Relaxed point defects in BaSr3Te4 (Pm-3m)

Each is one defect in a periodic cell, named by the atoms that it adds and removes. Nearby atoms may have rearranged, and its site needn't be the most stable one. Unless it was free, the lattice is the bulk crystal's, which may come from another functional.

One Te vacancy (Ba6Sr18Te23, charge +2), relaxed in r2SCAN:
47
Lattice="-6.8074 -6.8074 6.8074 -6.8074 6.8074 6.8074 -6.8074 0 -13.6148" pbc="T T T"
Te -6.748 -0.001 -10.23
Te -13.537 -3.437 -6.806
Sr -10.21 -3.18 -6.809
Te -10.209 0 -6.811
Ba -6.788 0 -6.792
Sr -10.21 3.179 -6.809
Te -13.539 3.435 -6.806
Te -3.403 0 -6.679
Te -10.221 -3.464 -3.448
Sr -13.614 -3.404 -3.406
Sr -6.809 -3.4 -3.395
Te -17.008 -3.345 -3.362
Te -13.673 -0.001 -3.386
Sr -10.207 -0.001 -3.396
Te -6.828 -0.001 -3.405
Sr -3.411 0 -3.352
Te -17.008 3.345 -3.362
Sr -13.614 3.403 -3.406
Sr -6.808 3.399 -3.396
Te -10.221 3.463 -3.449
Te -13.689 -3.37 -0.007
Sr -10.196 -3.4 0.021
Te -6.805 -3.408 -0.001
Ba -13.524 -0.001 -0.008
Te -10.219 0 -0.038
Ba -6.808 -0.001 -0.003
Te -3.395 0 0.032
Ba -0.089 -0.002 0.006
Te -13.689 3.37 -0.007
Sr -10.196 3.399 0.022
Te -6.805 3.407 -0.001
Sr -10.203 0 3.345
Te -10.211 -3.404 3.4
Sr -6.806 -3.4 3.391
Te -13.692 0 3.365
Te -6.789 -0.001 3.397
Sr -3.409 0 3.39
Te -10.211 3.404 3.399
Sr -6.806 3.399 3.391
Sr -17.019 -0.001 3.729
Te -10.211 0 6.674
Sr -10.223 -3.407 6.78
Ba -13.615 -0.001 6.808
Ba -6.825 -0.001 6.786
Sr -10.224 3.407 6.779
Sr -10.211 0.001 9.881
Te -13.538 -0.001 10.252

One Te vacancy (Ba6Sr18Te23, charge +1, atomic moments summing to 0.2 μB), relaxed in r2SCAN:
47
Lattice="-6.8074 -6.8074 6.8074 -6.8074 6.8074 6.8074 -6.8074 0 -13.6148" pbc="T T T"
Te -6.776 0 -10.217
Te -13.574 -3.416 -6.808
Sr -10.21 -3.294 -6.81
Te -10.21 -0.001 -6.811
Ba -6.795 -0.001 -6.794
Te -3.404 0 -6.753
Sr -10.209 3.293 -6.81
Te -13.573 3.416 -6.809
Te -17.013 -3.38 -3.387
Sr -13.614 -3.404 -3.406
Te -10.216 -3.427 -3.426
Sr -6.807 -3.4 -3.4
Te -13.647 -0.001 -3.401
Sr -10.216 0 -3.388
Te -6.815 -0.001 -3.398
Sr -3.399 0 -3.376
Te -17.013 3.378 -3.386
Sr -13.615 3.403 -3.406
Te -10.217 3.427 -3.427
Sr -6.807 3.399 -3.4
Te -13.651 -3.392 -0.005
Sr -10.21 -3.395 0.01
Te -6.804 -3.405 -0.001
Ba -20.331 0 0.001
Ba -13.705 -0.001 -0.004
Te -10.273 0 -0.018
Ba -6.807 -0.001 -0.002
Te -3.341 -0.001 0.012
Te -13.651 3.391 -0.005
Sr -10.21 3.394 0.01
Te -6.804 3.404 -0.001
Te -10.211 -3.404 3.4
Sr -6.807 -3.4 3.395
Te -13.65 -0.001 3.387
Sr -10.215 0 3.372
Te -6.802 -0.001 3.394
Sr -3.4 -0.001 3.382
Te -10.211 3.404 3.4
Sr -6.807 3.399 3.395
Sr -17.016 0 3.564
Sr -10.209 -3.414 6.791
Ba -13.616 -0.001 6.806
Te -10.214 0 6.754
Ba -6.82 0 6.79
Sr -10.208 3.413 6.791
Sr -10.214 -0.001 10.05
Te -13.58 -0.001 10.224

One Ba vacancy (Ba5Sr18Te24, charge -2), relaxed in r2SCAN:
47
Lattice="-6.8074 -6.8074 6.8074 -6.8074 6.8074 6.8074 -6.8074 0 -13.6148" pbc="T T T"
Te -6.805 0 -10.272
Ba -6.812 0 -6.864
Sr -10.284 -3.47 -6.818
Te -10.201 0 -6.817
Sr -10.286 3.472 -6.818
Sr -13.618 -3.471 -3.485
Sr -13.619 3.471 -3.486
Te -10.201 -3.397 -3.399
Te -13.611 0 -3.401
Sr -10.219 0.001 -3.424
Te -6.798 0 -3.418
Te -10.202 3.397 -3.4
Sr -17.077 0 -3.342
Sr -3.321 -0.002 -3.335
Te -13.608 -3.402 -0.002
Sr -10.207 -3.41 -0.004
Te -6.807 -3.404 -0.008
Te -17.069 0 -0.001
Ba -13.663 0.001 -0.014
Te -10.207 -0.001 -0.004
Ba -6.75 -0.002 0.006
Te -3.344 -0.002 -0.008
Te -13.607 3.404 -0.002
Sr -10.207 3.409 -0.004
Te -6.806 3.401 -0.008
Sr -17.091 0.001 3.328
Sr -3.337 -0.001 3.335
Sr -13.612 -3.404 3.399
Te -10.215 -3.399 3.391
Te -13.615 0 3.407
Sr -10.196 -0.001 3.417
Te -6.804 -0.001 3.395
Sr -13.611 3.403 3.399
Te -10.216 3.397 3.391
Sr -6.795 -3.473 3.478
Sr -6.797 3.469 3.477
Sr -10.128 -3.473 6.81
Te -6.802 -3.455 6.803
Te -17.013 0 6.805
Te -10.212 -0.003 6.81
Ba -6.803 -0.003 6.805
Te -6.803 3.449 6.804
Sr -10.129 3.469 6.81
Ba -13.601 -0.001 6.855
Te -10.207 -3.404 10.208
Te -10.207 3.403 10.208
Te -13.609 -0.002 10.266

One Ba vacancy (Ba5Sr18Te24, charge -1, atomic moments summing to 0.6 μB), relaxed in r2SCAN:
47
Lattice="-6.8074 -6.8074 6.8074 -6.8074 6.8074 6.8074 -6.8074 0 -13.6148" pbc="T T T"
Te -6.805 -0.005 -10.31
Ba -6.81 0 -6.866
Sr -10.243 -3.459 -6.817
Te -10.215 0.001 -6.819
Sr -10.244 3.459 -6.816
Sr -13.616 -3.46 -3.445
Te -10.205 -3.399 -3.404
Te -13.613 -0.005 -3.414
Sr -10.211 0 -3.417
Te -6.796 0 -3.423
Te -10.205 3.398 -3.403
Sr -13.616 3.456 -3.445
Sr -17.069 0 -3.349
Sr -3.335 0 -3.346
Te -13.616 -3.403 -0.009
Sr -10.208 -3.409 -0.003
Te -6.801 -3.402 0
Te -17.107 0.001 -0.005
Ba -13.664 0 -0.006
Te -10.206 0 -0.003
Ba -6.75 0 -0.001
Te -3.308 -0.003 -0.004
Te -13.615 3.402 -0.011
Sr -10.207 3.408 -0.004
Te -6.8 3.402 0
Sr -17.079 -0.001 3.337
Sr -3.344 -0.001 3.341
Sr -6.797 -3.458 3.436
Sr -13.611 -3.404 3.399
Te -10.209 -3.398 3.397
Te -13.619 -0.002 3.417
Sr -10.203 0 3.41
Te -6.801 0.003 3.405
Sr -13.61 3.403 3.399
Te -10.209 3.398 3.397
Sr -6.797 3.458 3.437
Sr -10.171 -3.461 6.808
Te -6.802 -3.441 6.801
Te -17.015 -0.001 6.804
Te -10.199 -0.003 6.812
Ba -6.803 -0.002 6.803
Te -6.805 3.435 6.805
Sr -10.171 3.457 6.809
Ba -13.605 -0.001 6.858
Te -10.206 -3.404 10.208
Te -10.206 3.403 10.207
Te -13.607 0.003 10.302

One Sr vacancy (Ba6Sr17Te24, charge -2), relaxed in r2SCAN:
47
Lattice="-6.8074 -6.8074 6.8074 -6.8074 6.8074 6.8074 -6.8074 0 -13.6148" pbc="T T T"
Te -6.806 -0.112 -10.217
Sr -10.163 0.053 -10.208
Ba -6.813 0.055 -6.864
Sr -10.167 3.408 -6.853
Ba -13.609 -6.755 -6.759
Sr -10.255 -3.399 -6.769
Ba -13.608 -0.046 -6.758
Te -10.21 0.004 -6.811
Te -10.096 -3.398 -3.407
Sr -16.969 -0.047 -3.401
Sr -10.259 -0.044 -3.413
Te -6.792 0 -3.403
Sr -3.403 0.019 -3.407
Te -13.613 0.125 -3.409
Sr -13.616 3.41 -3.406
Te -10.197 3.41 -3.397
Sr -6.812 3.408 -3.366
Sr -10.281 -3.4 -0.059
Ba -13.619 -0.043 -0.057
Te -6.801 -3.401 -0.017
Te -17.017 0.004 -0.004
Te -10.207 0.007 0.002
Ba -6.808 0.003 -0.002
Te -3.408 -0.001 -0.008
Te -13.61 3.408 0.027
Sr -10.233 3.407 -0.021
Te -6.81 3.406 0.015
Te -10.209 6.807 0.002
Te -13.618 -3.397 0.19
Te -10.21 -3.4 3.399
Sr -6.801 -3.401 3.361
Te -3.418 -3.402 3.392
Te -13.599 0.012 3.403
Sr -10.211 -0.012 3.401
Te -6.823 0.008 3.398
Sr -17.065 0.056 3.394
Sr -13.61 3.409 3.383
Te -10.209 3.407 3.401
Sr -6.81 3.406 3.419
Te -3.519 3.407 3.397
Te -6.8 -3.399 6.613
Ba -13.615 0.003 6.804
Te -10.213 0.007 6.8
Sr -10.19 3.407 6.822
Te -6.813 3.406 6.774
Sr -10.139 -3.401 6.858
Te -13.628 -0.002 10.205

One interstitial Te atom (Ba6Sr18Te25, charge -2), relaxed in r2SCAN:
49
Lattice="-6.8074 -6.8074 6.8074 -6.8074 6.8074 6.8074 -6.8074 0 -13.6148" pbc="T T T"
Te -7.148 -0.323 -10.087
Sr -10.07 -3.333 -6.975
Te -10.243 -0.007 -6.798
Ba -6.827 -0.03 -6.827
Te -3.414 -0.002 -6.769
Sr -10.237 3.325 -6.848
Ba -13.538 -6.717 -6.714
Te -11.668 -4.743 -4.835
Te -6.681 0.11 -3.456
Te -13.604 -0.009 -3.445
Sr -3.366 0.026 -3.375
Sr -10.166 0.093 -3.369
Sr -13.65 3.323 -3.43
Te -10.217 3.41 -3.404
Sr -13.875 -3.333 -3.345
Te -9.593 -2.903 -2.859
Te -16.889 -0.316 -0.318
Ba -6.869 -0.083 -0.09
Te -13.604 -3.447 0.005
Ba -13.62 -0.039 -0.023
Te -3.435 -0.029 -0.018
Te -13.549 3.359 0.029
Sr -10.213 3.414 0.013
Te -6.876 3.37 -0.028
Te -6.681 -3.457 0.079
Sr -10.176 -3.371 0.12
Te -10.243 0.099 0.1
Te -6.856 0.007 3.333
Te -3.534 3.312 3.327
Sr -13.62 -3.392 3.377
Te -10.271 -3.388 3.397
Sr -6.851 -3.427 3.357
Sr -3.514 -0.08 3.362
Te -13.574 -0.002 3.4
Sr -10.204 -0.003 3.418
Te -10.13 3.422 3.419
Sr -6.827 3.398 3.403
Sr -16.939 -0.075 3.477
Sr -13.418 3.436 3.452
Te -7.213 -3.282 6.495
Sr -10.347 -3.437 6.753
Ba -13.633 -0.017 6.813
Te -10.249 0.007 6.772
Ba -6.83 -0.028 6.765
Sr -10.172 3.405 6.812
Te -6.819 3.397 6.782
Sr -10.244 -0.061 10.12
Te -13.629 -0.029 10.214
Te -10.264 3.311 10.152

One interstitial Te atom (Ba6Sr18Te25, charge -1, atomic moments summing to 0.5 μB), relaxed in r2SCAN:
49
Lattice="-6.8074 -6.8074 6.8074 -6.8074 6.8074 6.8074 -6.8074 0 -13.6148" pbc="T T T"
Te -7.049 -0.237 -10.134
Sr -10.111 -3.364 -7.137
Sr -10.263 3.341 -6.85
Te -10.241 -0.029 -6.83
Ba -6.826 -0.036 -6.817
Ba -13.51 -6.684 -6.698
Te -11.406 -4.424 -4.587
Sr -13.657 3.339 -3.458
Te -13.634 -0.026 -3.435
Sr -3.379 0.005 -3.383
Sr -10.209 0.083 -3.407
Te -6.711 0.061 -3.444
Te -10.232 3.367 -3.423
Sr -6.82 3.385 -3.416
Sr -13.977 -3.356 -3.346
Te -9.554 -2.914 -2.779
Te -16.936 -0.23 -0.24
Ba -6.843 -0.064 -0.062
Te -13.643 -3.446 -0.003
Ba -13.615 -0.04 -0.018
Te -3.399 -0.022 -0.024
Te -13.586 3.361 -0.017
Sr -10.213 3.385 -0.01
Te -6.866 3.376 -0.03
Te -10.227 6.78 0.012
Te -6.71 -3.448 0.056
Te -10.236 0.058 0.083
Sr -10.225 -3.423 0.201
Sr -3.487 -0.066 3.343
Te -3.578 3.328 3.342
Te -10.266 -3.407 3.442
Sr -6.855 -3.426 3.356
Sr -16.981 -0.164 3.441
Te -13.603 -0.029 3.396
Sr -10.205 -0.022 3.414
Te -6.84 -0.009 3.36
Sr -13.38 3.383 3.399
Te -10.131 3.402 3.385
Sr -6.848 3.395 3.39
Te -7.121 -3.322 6.56
Sr -10.319 -3.431 6.768
Ba -13.636 -0.013 6.814
Te -10.245 -0.004 6.774
Ba -6.831 -0.013 6.777
Sr -10.191 3.402 6.763
Te -6.829 3.422 6.771
Sr -10.266 -0.051 10.132
Te -10.261 3.326 10.068
Te -13.637 -0.023 10.232

One interstitial Ba atom (Ba7Sr18Te24, charge +2), relaxed in r2SCAN:
49
Lattice="-6.8074 -6.8074 6.8074 -6.8074 6.8074 6.8074 -6.8074 0 -13.6148" pbc="T T T"
Te -6.972 -0.084 -10.164
Sr -9.896 -3.122 -7.174
Te -10.186 0.051 -6.825
Ba -6.755 0.07 -6.767
Sr -10.265 3.371 -6.771
Ba -11.838 -5.044 -5.026
Sr -13.581 3.37 -3.459
Te -13.633 0.047 -3.402
Sr -10.187 0.02 -3.375
Te -6.808 -0.01 -3.408
Sr -3.44 -0.005 -3.389
Te -10.187 3.345 -3.383
Sr -6.744 3.351 -3.354
Te -10.007 -3.285 -3.208
Sr -13.986 -3.123 -3.085
Te -16.983 -0.084 -0.161
Te -6.805 -3.421 -0.02
Te -10.244 -0.01 0.012
Ba -6.874 -0.02 -0.011
Te -3.5 -0.009 -0.011
Ba -13.592 0.069 0.033
Te -6.831 3.395 0.001
Te -13.523 3.461 -0.041
Te -13.652 -3.351 0.093
Sr -10.19 -3.388 0.108
Sr -10.17 3.355 0.054
Te -10.177 6.795 0.08
Sr -6.828 -3.412 3.308
Sr -3.518 0.047 3.344
Te -10.199 -3.42 3.428
Te -13.519 -0.017 3.408
Sr -10.164 -0.023 3.403
Te -6.822 -0.025 3.399
Sr -13.508 3.422 3.418
Te -10.192 3.395 3.402
Sr -6.864 3.362 3.37
Te -3.528 3.437 3.412
Sr -16.681 -0.303 3.729
Ba -7.041 6.587 6.601
Te -6.93 -3.416 6.681
Sr -10.249 3.363 6.746
Sr -10.302 -3.413 6.788
Ba -13.56 -0.006 6.802
Te -10.181 -0.025 6.778
Ba -6.795 -0.043 6.795
Te -6.819 3.317 6.797
Te -13.639 -0.009 10.147
Sr -10.268 0.047 10.098
Te -10.205 3.432 10.092

One interstitial Ba atom (Ba7Sr18Te24, charge +1, atomic moments summing to 0.2 μB), loosely relaxed in r2SCAN:
49
Lattice="-6.8074 -6.8074 6.8074 -6.8074 6.8074 6.8074 -6.8074 0 -13.6148" pbc="T T T"
Te -6.968 -0.121 -10.163
Sr -9.92 -3.139 -7.149
Te -10.189 0.048 -6.826
Ba -6.757 0.064 -6.777
Sr -10.26 3.365 -6.777
Ba -11.835 -5.052 -5.025
Sr -13.586 3.365 -3.455
Te -13.632 0.046 -3.402
Sr -10.185 0.025 -3.374
Te -6.802 -0.007 -3.406
Sr -3.438 -0.003 -3.392
Te -10.188 3.343 -3.385
Sr -6.754 3.358 -3.364
Te -10.009 -3.257 -3.207
Sr -13.96 -3.139 -3.11
Te -16.986 -0.121 -0.164
Te -6.803 -3.418 -0.017
Te -10.239 -0.007 0.017
Ba -6.871 -0.018 -0.011
Te -3.5 -0.009 -0.013
Ba -13.601 0.066 0.032
Sr -10.18 3.362 0.041
Te -6.828 3.394 0.003
Te -13.531 3.455 -0.036
Te -13.646 -3.354 0.088
Sr -10.2 -3.39 0.1
Te -10.174 6.797 0.08
Sr -6.818 -3.41 3.319
Sr -3.513 0.037 3.347
Te -10.197 -3.416 3.431
Te -13.523 -0.015 3.411
Sr -10.171 -0.02 3.401
Te -6.826 -0.02 3.391
Sr -13.518 3.419 3.407
Te -10.191 3.397 3.402
Sr -6.855 3.368 3.379
Te -3.519 3.428 3.412
Sr -16.698 -0.288 3.715
Ba -7.022 6.609 6.619
Te -6.928 -3.38 6.684
Sr -10.293 -3.412 6.799
Ba -13.565 -0.007 6.802
Te -10.189 -0.023 6.775
Ba -6.8 -0.029 6.793
Te -6.82 3.325 6.796
Sr -10.241 3.365 6.756
Te -13.642 -0.006 10.147
Sr -10.266 0.038 10.101
Te -10.205 3.424 10.1

Te in place of one Ba atom (Ba5Sr18Te25, charge +2), relaxed in r2SCAN:
48
Lattice="-6.8074 -6.8074 6.8074 -6.8074 6.8074 6.8074 -6.8074 0 -13.6148" pbc="T T T"
Te -6.809 -0.001 -10.529
Ba -6.796 -0.002 -6.882
Sr -10.182 -3.387 -6.811
Te -10.221 -0.001 -6.831
Sr -10.182 3.385 -6.81
Sr -13.606 -3.385 -3.387
Te -10.213 -3.411 -3.417
Sr -16.994 -0.001 -3.416
Te -13.617 -0.002 -3.422
Sr -10.196 -0.002 -3.404
Te -6.797 -0.001 -3.448
Sr -3.423 0 -3.438
Sr -13.607 3.382 -3.386
Te -10.213 3.408 -3.415
Te -13.63 -3.403 -0.026
Sr -10.206 -3.397 -0.007
Te -6.783 -3.403 0.014
Te -17.321 -0.001 0
Ba -13.654 -0.001 0.013
Te -10.206 -0.001 -0.006
Ba -6.757 -0.001 -0.023
Te -3.093 -0.001 -0.012
Te -13.629 3.401 -0.026
Sr -10.206 3.395 -0.006
Te -6.783 3.402 0.015
Sr -13.609 -3.405 3.398
Te -10.198 -3.41 3.402
Sr -6.804 -3.384 3.375
Sr -16.989 -0.001 3.427
Te -13.617 -0.002 3.437
Sr -10.216 -0.001 3.393
Te -6.791 -0.001 3.412
Sr -3.414 -0.001 3.404
Sr -13.61 3.402 3.398
Te -10.199 3.409 3.402
Sr -6.804 3.383 3.375
Te -6.803 -6.804 6.803
Te -6.802 -3.674 6.801
Sr -10.229 -3.387 6.797
Te -17.013 -0.001 6.802
Te -10.191 -0.002 6.82
Ba -6.802 0.002 6.802
Sr -10.229 3.385 6.797
Te -6.802 3.674 6.802
Ba -13.615 0 6.87
Te -10.204 -3.405 10.205
Te -10.205 3.402 10.205
Te -13.598 -0.001 10.519

Te in place of one Ba atom (Ba5Sr18Te25, charge -4), relaxed in r2SCAN:
48
Lattice="-6.8074 -6.8074 6.8074 -6.8074 6.8074 6.8074 -6.8074 0 -13.6148" pbc="T T T"
Te -7.828 0.923 -12.591
Te -6.432 -0.319 -9.794
Sr -10.187 -3.4 -6.889
Te -10.149 0.072 -6.853
Ba -13.572 0.234 -6.83
Sr -10.261 3.487 -6.845
Ba -6.785 -0.011 -6.668
Sr -13.6 -3.708 -3.712
Sr -10.239 -0.051 -3.473
Sr -13.547 3.383 -3.464
Te -10.172 -3.434 -3.437
Sr -3.329 -0.052 -3.426
Te -13.611 -0.044 -3.431
Te -10.128 3.327 -3.419
Sr -6.761 3.354 -3.4
Te -6.866 -0.034 -3.349
Te -3.855 -0.301 -0.338
Sr -10.233 -3.456 -0.04
Te -6.875 -3.46 -0.031
Te -13.599 -3.431 0.01
Te -17.084 0.033 0.001
Ba -13.72 -0.045 -0.043
Te -10.338 -0.049 -0.048
Ba -6.988 -0.007 0.038
Sr -10.211 3.401 -0.05
Te -6.812 3.382 -0.023
Te -13.581 3.346 0.067
Sr -3.152 0.002 3.137
Te -10.2 3.332 3.323
Te -10.182 -3.432 3.362
Sr -6.729 -3.409 3.377
Sr -16.956 -0.055 3.363
Te -13.546 -0.042 3.403
Sr -10.158 -0.047 3.412
Te -6.786 0.073 3.371
Sr -13.584 3.389 3.422
Sr -6.768 3.494 3.452
Te -6.516 -2.964 6.513
Sr -10.148 3.392 6.742
Sr -9.9 -3.698 6.797
Te -16.949 -0.016 6.828
Te -10.165 -0.036 6.786
Te -6.781 3.613 6.78
Ba -13.547 -0.042 6.851
Te -10.13 3.386 10.129
Te -10.238 -3.335 10.239
Te -13.598 0.028 10.238
Sr -10.264 -0.007 10.264

Te in place of one Sr atom (Ba6Sr17Te25, charge +2), relaxed in r2SCAN:
48
Lattice="-6.8074 -6.8074 6.8074 -6.8074 6.8074 6.8074 -6.8074 0 -13.6148" pbc="T T T"
Te -6.809 0.27 -10.219
Sr -10.198 -3.406 -6.824
Te -10.209 -0.001 -6.813
Ba -6.805 -0.008 -6.788
Te -13.605 3.401 -6.762
Sr -10.221 3.403 -6.798
Te -13.6 -3.405 -6.504
Te -16.737 -3.405 -3.404
Te -13.613 -3.403 -3.407
Te -10.483 -3.406 -3.409
Te -13.614 -0.278 -3.411
Sr -10.193 0.006 -3.406
Te -6.827 0.007 -3.415
Sr -3.405 0.005 -3.409
Te -16.996 3.402 -3.402
Sr -13.617 3.411 -3.407
Te -10.237 3.4 -3.412
Sr -6.803 3.401 -3.296
Te -13.627 -3.405 -0.313
Te -6.82 -3.406 -0.062
Te -13.623 3.403 -0.051
Te -10.214 -6.805 -0.008
Sr -10.206 -3.405 0.004
Te -17.015 -0.002 -0.006
Ba -13.614 0.006 0.02
Te -10.215 -0.005 -0.008
Ba -6.808 -0.002 -0.006
Te -3.401 0.003 0
Sr -10.209 3.402 -0.004
Te -6.797 3.402 0.052
Sr -6.811 -3.405 3.287
Te -10.209 -3.405 3.399
Sr -17.002 -0.011 3.4
Te -13.634 -0.012 3.392
Sr -10.212 -0.008 3.398
Te -6.791 -0.009 3.402
Sr -3.422 -0.01 3.397
Sr -13.548 3.402 3.379
Te -10.212 3.402 3.399
Sr -6.88 3.402 3.419
Sr -10.216 -3.405 6.795
Ba -13.615 -0.002 6.801
Te -10.207 -0.005 6.807
Ba -6.807 0.005 6.775
Sr -10.214 3.402 6.803
Te -13.599 0.006 10.209
Sr -10.23 0.007 10.205
Ba -13.613 -0.009 13.583

Te in place of one Sr atom (Ba6Sr17Te25, charge -2), loosely relaxed in r2SCAN:
48
Lattice="-6.8074 -6.8074 6.8074 -6.8074 6.8074 6.8074 -6.8074 0 -13.6148" pbc="T T T"
Te -6.191 -0.554 -10.218
Te -7.853 1.786 -10.241
Ba -6.862 0.17 -7.02
Sr -10.258 -3.373 -6.754
Ba -13.637 -0.004 -6.77
Te -10.255 0.009 -6.805
Sr -10.15 3.436 -6.843
Ba -13.659 -6.654 -6.616
Te -6.8 0.027 -3.488
Te -10.078 -3.389 -3.398
Sr -6.79 -3.341 -3.449
Te -13.626 -0.055 -3.408
Sr -10.245 -0.052 -3.431
Sr -17.005 0.035 -3.381
Sr -3.418 0.046 -3.422
Sr -13.624 3.161 -3.417
Te -10.166 3.375 -3.406
Sr -6.787 3.409 -3.322
Sr -10.289 -3.369 -0.05
Ba -13.618 0.006 -0.052
Ba -6.843 0.037 -0.073
Te -10.202 -6.767 0.01
Te -6.804 -3.371 -0.042
Te -17.016 0.047 -0.015
Te -10.222 0.043 -0.011
Te -3.46 -0.01 -0.033
Te -6.807 3.437 0.033
Te -13.627 3.456 0.004
Sr -10.248 3.457 -0.045
Te -13.604 -3.311 0.286
Sr -6.835 -3.395 3.309
Te -10.21 -3.383 3.415
Te -3.403 -3.385 3.368
Te -13.477 0.042 3.431
Sr -10.205 0.006 3.396
Sr -3.631 -0.032 3.4
Sr -16.721 0.097 3.392
Te -6.915 0.051 3.359
Te -10.235 3.437 3.38
Sr -6.908 3.455 3.426
Te -3.669 3.56 3.409
Te -6.771 -3.321 6.504
Te -10.23 0.03 6.808
Sr -10.194 3.426 6.786
Te -6.818 3.446 6.775
Sr -10.099 -3.4 6.877
Ba -13.615 0.029 6.86
Te -13.644 0.033 10.275

Te in place of one Sr atom (Ba6Sr17Te25, charge -4), relaxed in r2SCAN:
48
Lattice="-6.8074 -6.8074 6.8074 -6.8074 6.8074 6.8074 -6.8074 0 -13.6148" pbc="T T T"
Te -6.514 -0.585 -10.371
Sr -9.893 0.342 -10.198
Ba -6.792 0.275 -7.073
Sr -9.919 3.396 -7.133
Ba -13.551 -6.776 -6.762
Sr -10.223 -3.387 -6.797
Te -10.209 -0.058 -6.782
Ba -13.567 -0.039 -6.802
Sr -6.84 -3.372 -3.463
Sr -10.224 -0.063 -3.451
Te -10.082 -3.424 -3.416
Te -13.574 -0.047 -3.446
Te -6.781 0.003 -3.442
Sr -3.423 0.073 -3.437
Sr -13.586 3.167 -3.441
Te -10.128 3.324 -3.436
Sr -6.802 3.386 -3.152
Te -14.587 -4.237 -2.525
Te -16.965 0.015 -0.06
Ba -13.576 -0.039 -0.067
Sr -10.273 3.439 -0.085
Sr -10.206 -3.377 -0.049
Te -6.771 -3.38 -0.021
Te -10.159 0.038 -0.017
Ba -6.76 0.028 -0.021
Te -3.367 0.039 -0.021
Te -13.616 3.44 -0.011
Te -6.918 3.414 0.065
Te -13.314 -3.231 0.637
Te -4.07 3.694 3.121
Sr -16.983 -0.018 3.349
Sr -6.767 -3.353 3.363
Te -3.39 -3.375 3.366
Sr -10.214 -0.014 3.365
Te -6.835 0.033 3.369
Te -13.578 0.059 3.438
Te -10.344 3.444 3.37
Sr -7.093 3.417 3.424
Te -10.147 -3.375 3.459
Te -6.762 -3.399 6.599
Te -10.186 0.064 6.741
Te -6.833 3.377 6.716
Sr -10.095 -3.356 6.838
Te -16.973 0.018 6.791
Ba -13.572 -0.002 6.833
Sr -10.168 3.448 6.825
Sr -10.176 0.007 10.167
Te -13.708 0.094 10.215

Te in place of one Sr atom (Ba6Sr17Te25, charge +1, atomic moments summing to 0.6 μB), relaxed in r2SCAN:
48
Lattice="-6.8074 -6.8074 6.8074 -6.8074 6.8074 6.8074 -6.8074 0 -13.6148" pbc="T T T"
Te -6.808 0.275 -10.217
Sr -10.175 -3.406 -6.777
Te -10.209 -0.001 -6.813
Ba -6.804 -0.002 -6.792
Sr -10.247 3.402 -6.847
Te -13.638 3.402 -6.737
Te -13.603 -3.406 -6.498
Te -13.615 -3.402 -3.407
Te -10.057 -3.405 -3.415
Te -13.615 -0.284 -3.41
Sr -10.174 -0.037 -3.41
Te -6.793 0.032 -3.415
Sr -3.403 0.01 -3.408
Te -17.001 3.403 -3.377
Sr -13.615 3.411 -3.411
Te -10.227 3.401 -3.439
Sr -6.802 3.402 -3.335
Te -13.626 -3.405 -0.32
Te -13.591 3.403 -0.086
Te -10.212 -6.806 -0.009
Sr -10.179 -3.405 -0.044
Te -6.788 -3.406 -0.016
Te -17.016 -0.002 -0.006
Ba -13.611 -0.001 0.016
Te -10.213 -0.004 -0.008
Ba -6.808 -0.002 -0.004
Te -3.403 0.002 0.001
Sr -10.205 3.402 -0.021
Te -6.826 3.402 0.01
Sr -6.81 -3.405 3.329
Te -10.209 -3.405 3.399
Sr -16.983 0.033 3.397
Te -13.602 -0.036 3.393
Sr -10.212 -0.013 3.399
Te -6.822 -0.034 3.405
Sr -3.44 0.034 3.4
Sr -13.541 3.402 3.384
Te -10.211 3.402 3.399
Sr -6.883 3.402 3.413
Te -3.56 3.403 3.402
Sr -10.243 -3.405 6.841
Ba -13.616 -0.002 6.803
Te -10.211 -0.005 6.808
Ba -6.81 -0.002 6.78
Sr -10.216 3.402 6.82
Te -13.629 0.031 10.213
Sr -10.248 -0.036 10.208
Ba -13.617 -0.002 13.588

Te in place of one Sr atom (Ba6Sr17Te25, charge -1, atomic moments summing to 0.6 μB), relaxed in r2SCAN:
48
Lattice="-6.8074 -6.8074 6.8074 -6.8074 6.8074 6.8074 -6.8074 0 -13.6148" pbc="T T T"
Te -6.444 -0.34 -10.261
Ba -6.848 0.06 -6.876
Ba -13.594 -6.725 -6.798
Sr -10.275 -3.401 -6.755
Ba -13.639 -0.041 -6.768
Te -10.253 -0.018 -6.781
Sr -10.19 3.401 -6.817
Te -10.091 -3.413 -3.412
Sr -6.8 -3.378 -3.445
Sr -10.254 -0.066 -3.409
Te -13.623 0.007 -3.414
Te -6.793 0.014 -3.435
Sr -3.407 0.037 -3.423
Sr -16.976 0.092 -3.41
Sr -13.627 3.238 -3.409
Te -10.203 3.402 -3.416
Sr -6.81 3.393 -3.346
Te -14.63 -4.635 -3.054
Sr -10.239 -3.392 -0.08
Ba -13.597 -0.005 -0.06
Te -10.211 -6.794 -0.01
Te -6.797 -3.389 -0.042
Te -16.994 0.008 -0.025
Te -10.193 0.022 -0.011
Ba -6.798 0.016 -0.032
Te -3.391 0.033 0.032
Te -13.626 3.424 -0.006
Sr -10.238 3.428 -0.041
Te -6.811 3.418 0.015
Te -13.604 -3.363 0.183
Sr -6.824 -3.394 3.323
Te -10.225 -3.39 3.364
Te -3.406 -3.357 3.38
Te -13.516 0 3.391
Sr -10.193 0.002 3.385
Te -6.837 0.033 3.385
Sr -16.815 0.063 3.378
Te -10.241 3.434 3.383
Sr -6.936 3.412 3.412
Sr -3.495 -0.003 3.451
Te -6.816 -3.383 6.564
Sr -10.143 -3.367 6.768
Ba -13.613 0.014 6.802
Te -10.226 0.042 6.79
Sr -10.2 3.435 6.795
Te -6.818 3.42 6.777
Te -10.463 -3.22 10.169
Te -13.619 -0.002 10.196
